Relaxed surfaces of LiTi3O6 (Cm)

Miller indices refer to the conventional cell with roughly a = 14.2 Å, b = 3.0 Å, c = 5.0 Å, beta = 92.5°. A slab's termination, or an adsorbate's site, needn't be the most stable one. Unless it was free, the lattice is the bulk crystal's, which may come from another functional.

A (201) slab (2 Li, 12 O and 6 Ti atoms, net moment 2 μB), relaxed in r2SCAN with the first 7 atoms held:
20
Lattice="2.9395 0 0 1.4698 8.7533 0 0 0 22.6781" pbc="T T F"
O 2.94 1.692 9.958
Ti 1.47 8.445 10.053
Li 2.94 2.899 11.332
O 2.94 4.948 11.331
O 2.94 8.387 11.347
O 1.47 2.965 12.647
Ti 1.47 5.021 12.645
Li 2.94 0.091 7.436
O 2.94 1.995 7.406
O 1.47 0.025 8.592
Ti 1.47 2.101 8.583
O 1.47 4.011 8.941
O 1.47 6.582 9.372
Ti 2.94 5.272 9.495
O 1.47 6.903 13.167
Ti 2.94 8.244 13.178
O 2.94 0.641 13.643
O 2.94 4.659 13.899
Ti 2.94 2.728 14.156
O 1.47 2.54 15.208

A (201) slab (2 Li, 12 O and 6 Ti atoms, net moment 2 μB), relaxed in r2SCAN with the first 12 atoms held:
20
Lattice="2.9395 0 0 1.4698 8.7533 0 0 0 22.6781" pbc="T T F"
Li 2.94 0.091 6.186
O 2.94 1.995 6.156
O 1.47 0.025 7.342
Ti 1.47 2.101 7.333
O 1.47 4.011 7.691
O 1.47 6.582 8.122
Ti 2.94 5.272 8.245
O 2.94 1.692 8.708
Ti 1.47 8.445 8.803
Li 2.94 2.899 10.082
O 2.94 4.948 10.081
O 2.94 8.387 10.097
O 1.47 2.911 11.393
Ti 1.47 4.903 11.588
Ti 2.94 8.135 11.916
O 1.47 6.81 11.985
O 2.94 0.588 12.453
O 2.94 4.576 12.712
Ti 2.94 2.491 12.906
O 1.47 2.458 13.967

A (201) slab (2 Li, 12 O and 6 Ti atoms, net moment 2 μB), relaxed in r2SCAN with the first 11 atoms held:
20
Lattice="2.9395 0 0 1.4698 8.7533 0 0 0 22.6781" pbc="T T F"
O 1.47 2.54 6.22
Ti 2.94 2.728 7.272
O 2.94 4.659 7.529
O 2.94 0.641 7.785
O 1.47 6.903 8.261
Ti 2.94 8.244 8.25
O 1.47 2.965 8.781
Ti 1.47 5.021 8.783
Li 2.94 2.899 10.096
O 2.94 4.948 10.097
O 2.94 8.387 10.081
Ti 1.47 8.558 11.476
O 2.94 1.816 11.566
Ti 2.94 5.36 11.931
O 1.47 6.673 12.069
O 1.47 4.125 12.551
O 1.47 0.125 12.918
Ti 1.47 2.238 12.928
Li 2.94 0.214 14.083
O 2.94 2.116 14.105

A (201) slab with H added as an adsorbate (1 H, 4 Li, 24 O and 12 Ti atoms, net moment 3 μB), relaxed in r2SCAN with the first 22 atoms held:
41
Lattice="5.879 0 0 1.4698 8.7533 0 0 0 22.6781" pbc="T T F"
O 1.47 2.54 6.22
O 4.409 2.54 6.22
Ti 2.94 2.728 7.272
Ti 5.879 2.728 7.272
O 2.94 4.659 7.529
O 5.879 4.659 7.529
O 2.94 0.641 7.785
O 5.879 0.641 7.785
O 1.47 6.903 8.261
O 4.409 6.903 8.261
Ti 2.94 8.244 8.25
Ti 5.879 8.244 8.25
O 1.47 2.965 8.781
O 4.409 2.965 8.781
Ti 1.47 5.021 8.783
Ti 4.409 5.021 8.783
Li 2.94 2.899 10.096
Li 5.879 2.899 10.096
O 2.94 4.948 10.097
O 5.879 4.948 10.097
O 2.94 8.387 10.081
O 5.879 8.387 10.081
Ti 4.434 8.605 11.44
O 2.937 1.778 11.549
O 5.871 1.754 11.536
Ti 1.448 8.555 11.467
Ti 5.854 5.311 11.909
O 1.43 6.61 11.927
O 4.458 6.677 12.037
Ti 2.956 5.339 12.157
O 4.443 4.049 12.495
O 1.428 4.06 12.468
O 1.452 0.054 12.864
O 4.408 0.075 12.886
Ti 4.382 2.14 12.972
Ti 1.468 2.171 12.952
Li 3.991 7.463 13.719
H 2.992 5.931 13.92
Li 5.856 0.125 14.133
O 5.875 2.037 14.101
O 2.92 2.208 14.071

A (201) slab (4 Li, 24 O and 12 Ti atoms, net moment 4 μB), relaxed in r2SCAN with the first 22 atoms held:
40
Lattice="5.879 0 0 1.4698 8.7533 0 0 0 22.6781" pbc="T T F"
O 1.47 2.54 6.22
O 4.409 2.54 6.22
Ti 2.94 2.728 7.272
Ti 5.879 2.728 7.272
O 2.94 4.659 7.529
O 5.879 4.659 7.529
O 2.94 0.641 7.785
O 5.879 0.641 7.785
O 1.47 6.903 8.261
O 4.409 6.903 8.261
Ti 2.94 8.244 8.25
Ti 5.879 8.244 8.25
O 1.47 2.965 8.781
O 4.409 2.965 8.781
Ti 1.47 5.021 8.783
Ti 4.409 5.021 8.783
Li 2.94 2.899 10.096
Li 5.879 2.899 10.096
O 2.94 4.948 10.097
O 5.879 4.948 10.097
O 2.94 8.387 10.081
O 5.879 8.387 10.081
Ti 4.421 8.622 11.416
Ti 1.452 8.575 11.497
O 2.943 1.809 11.564
O 5.869 1.79 11.567
Ti 2.944 5.346 11.939
Ti 5.873 5.347 11.937
O 1.467 6.661 12.076
O 4.41 6.695 12.223
O 1.461 4.115 12.522
O 4.416 4.114 12.549
O 1.467 0.114 12.914
O 4.406 0.109 12.932
Ti 1.485 2.208 12.969
Ti 4.395 2.215 12.974
Li 4.403 7.961 13.739
Li 5.88 0.233 14.123
O 5.88 2.114 14.122
O 2.935 2.227 14.099
